Relaxed crystal structures

V9Ni2Si (P-3c1), relaxed in r2SCAN:
{"group": "P-3c1", "cell": {"a": 6.575, "c": 8.037}, "sites": [["Si", "2b", 0, 0, 0], ["Ni", "4d", "1/3", "2/3", 0.1702], ["V", "6f", 0.2454, 0, 0.25], ["V", "12g", 0.9225, 0.3366, 0.5768]]}

Mn5NiSi6 (P3), relaxed in r2SCAN:
{"group": "P3", "cell": {"a": 6.409, "c": 7.814}, "sites": [["Mn", "1a", 0, 0, 0.137], ["Ni", "1c", "2/3", "1/3", 0.4698], ["Ni", "1b", "1/3", "2/3", 0.8188], ["Mn", "3d", 0.3485, 0.4254, 0.2892], ["Mn", "3d", 0.0163, 0.7547, 0.6226], ["Mn", "3d", 0.6911, 0.0985, 0.9508], ["Si", "1a", 0, 0, 0.8408], ["Si", "1c", "2/3", "1/3", 0.1808], ["Si", "1b", "1/3", "2/3", 0.5212], ["Si", "3d", 0.9587, 0.2275, 0.3884], ["Si", "3d", 0.6221, 0.5679, 0.7125], ["Si", "3d", 0.2967, 0.8968, 0.0558]]}

Mn5NiSi6 (P21), relaxed in r2SCAN:
{"group": "P2_1", "cell": {"a": 6.421, "b": 4.529, "c": 10.089, "beta": 108.55}, "sites": [["Ni", "2a", 0.5456, 0.138, 0.8487], ["Mn", "2a", 0.2135, 0.1269, 0.1727], ["Mn", "2a", 0.8782, 0.1318, 0.5092], ["Mn", "2a", 0.1896, 0.3521, 0.9154], ["Mn", "2a", 0.8587, 0.3573, 0.2491], ["Mn", "2a", 0.5317, 0.3517, 0.5832], ["Si", "2a", 0.78, 0.8343, 0.3137], ["Si", "2a", 0.4529, 0.8393, 0.6516], ["Si", "2a", 0.1141, 0.8388, 0.9783], ["Si", "2a", 0.4868, 0.6532, 0.9134], ["Si", "2a", 0.1604, 0.639, 0.2484], ["Si", "2a", 0.8227, 0.6465, 0.5855]]}

V3Mn5NiGa3 (I-4m2), relaxed in r2SCAN:
{"group": "I-4m2", "cell": {"a": 4.23, "c": 18.054}, "sites": [["Ni", "2a", 0, 0, 0], ["Mn", "2b", 0, 0, 0.5], ["Mn", "4e", 0, 0, 0.1655], ["Mn", "4e", 0, 0, 0.3344], ["V", "4f", 0, 0.5, 0.0838], ["V", "2d", 0, 0.5, 0.75], ["Ga", "2c", 0, 0.5, 0.25], ["Ga", "4f", 0, 0.5, 0.5801]]}

Hf4Mn5NiSi2 (Amm2), relaxed in r2SCAN:
{"group": "Amm2", "cell": {"a": 8.15, "b": 5.103, "c": 8.6}, "sites": [["Ni", "2a", 0, 0, 0.83], ["Mn", "4d", 0, 0.2544, 0.0818], ["Mn", "2b", 0.5, 0, 0.1597], ["Mn", "4e", 0.5, 0.2525, 0.9012], ["Si", "4c", 0.2485, 0, -0.0085], ["Hf", "4c", 0.1859, 0, 0.328], ["Hf", "4c", 0.3111, 0, 0.658]]}

Sc2Hf2Mn6NiAl (P-3m1), relaxed in r2SCAN:
{"group": "P-3m1", "cell": {"a": 5.142, "c": 8.379}, "sites": [["Ni", "1a", 0, 0, 0], ["Al", "1b", 0, 0, 0.5], ["Mn", "6i", 0.8318, 0.1682, 0.2475], ["Sc", "2d", "1/3", "2/3", 0.0595], ["Hf", "2d", "1/3", "2/3", 0.4304]]}

Ti4Mn5NiGe2 (Amm2), relaxed in r2SCAN:
{"group": "Amm2", "cell": {"a": 8.054, "b": 5.039, "c": 8.367}, "sites": [["Ni", "2a", 0, 0, 0.83], ["Mn", "4d", 0, 0.2571, 0.0859], ["Mn", "2b", 0.5, 0, 0.1646], ["Mn", "4e", 0.5, 0.2548, 0.9005], ["Ge", "4c", 0.2493, 0, -0.0069], ["Ti", "4c", 0.1847, 0, 0.3306], ["Ti", "4c", 0.3113, 0, 0.6601]]}

Ti4Mn5NiSi2 (Amm2), relaxed in r2SCAN:
{"group": "Amm2", "cell": {"a": 7.894, "b": 4.973, "c": 8.272}, "sites": [["Ni", "2a", 0, 0, 0.833], ["Mn", "4d", 0, 0.2554, 0.0866], ["Mn", "2b", 0.5, 0, 0.1639], ["Mn", "4e", 0.5, 0.2533, 0.9028], ["Si", "4c", 0.2488, 0, -0.0064], ["Ti", "4c", 0.1869, 0, 0.3298], ["Ti", "4c", 0.3112, 0, 0.6605]]}

Mn5NiSi6 (P21), relaxed in r2SCAN:
{"group": "P2_1", "cell": {"a": 13.587, "b": 4.526, "c": 4.535, "beta": 89.99}, "sites": [["Ni", "2a", 0.9665, 0.138, 0.1396], ["Mn", "2a", 0.294, 0.135, 0.1396], ["Mn", "2a", 0.6314, 0.1325, 0.1368], ["Mn", "2a", 0.8719, 0.3578, 0.6346], ["Mn", "2a", 0.2015, 0.3555, 0.6387], ["Mn", "2a", 0.5365, 0.3516, 0.6382], ["Si", "2a", 0.1945, 0.8384, 0.8486], ["Si", "2a", 0.5324, 0.8366, 0.8453], ["Si", "2a", 0.8671, 0.8472, 0.8476], ["Si", "2a", 0.9703, 0.6548, 0.3453], ["Si", "2a", 0.2994, 0.6502, 0.3469], ["Si", "2a", 0.6368, 0.6463, 0.3457]]}

Mn5NiSi6 (P21/m), relaxed in r2SCAN:
{"group": "P2_1/m", "cell": {"a": 5.539, "b": 8.754, "c": 6.327, "beta": 89.27}, "sites": [["Ni", "2e", 0.0065, 0.25, 0.1978], ["Mn", "4f", -0.0028, 0.5814, 0.1917], ["Mn", "2e", 0.5099, 0.25, 0.3113], ["Mn", "4f", 0.5095, 0.5865, 0.307], ["Si", "2e", 0.1748, 0.25, 0.5497], ["Si", "4f", 0.1771, 0.5823, 0.5487], ["Si", "2e", 0.6869, 0.25, 0.9516], ["Si", "4f", 0.6769, 0.5838, 0.9432]]}
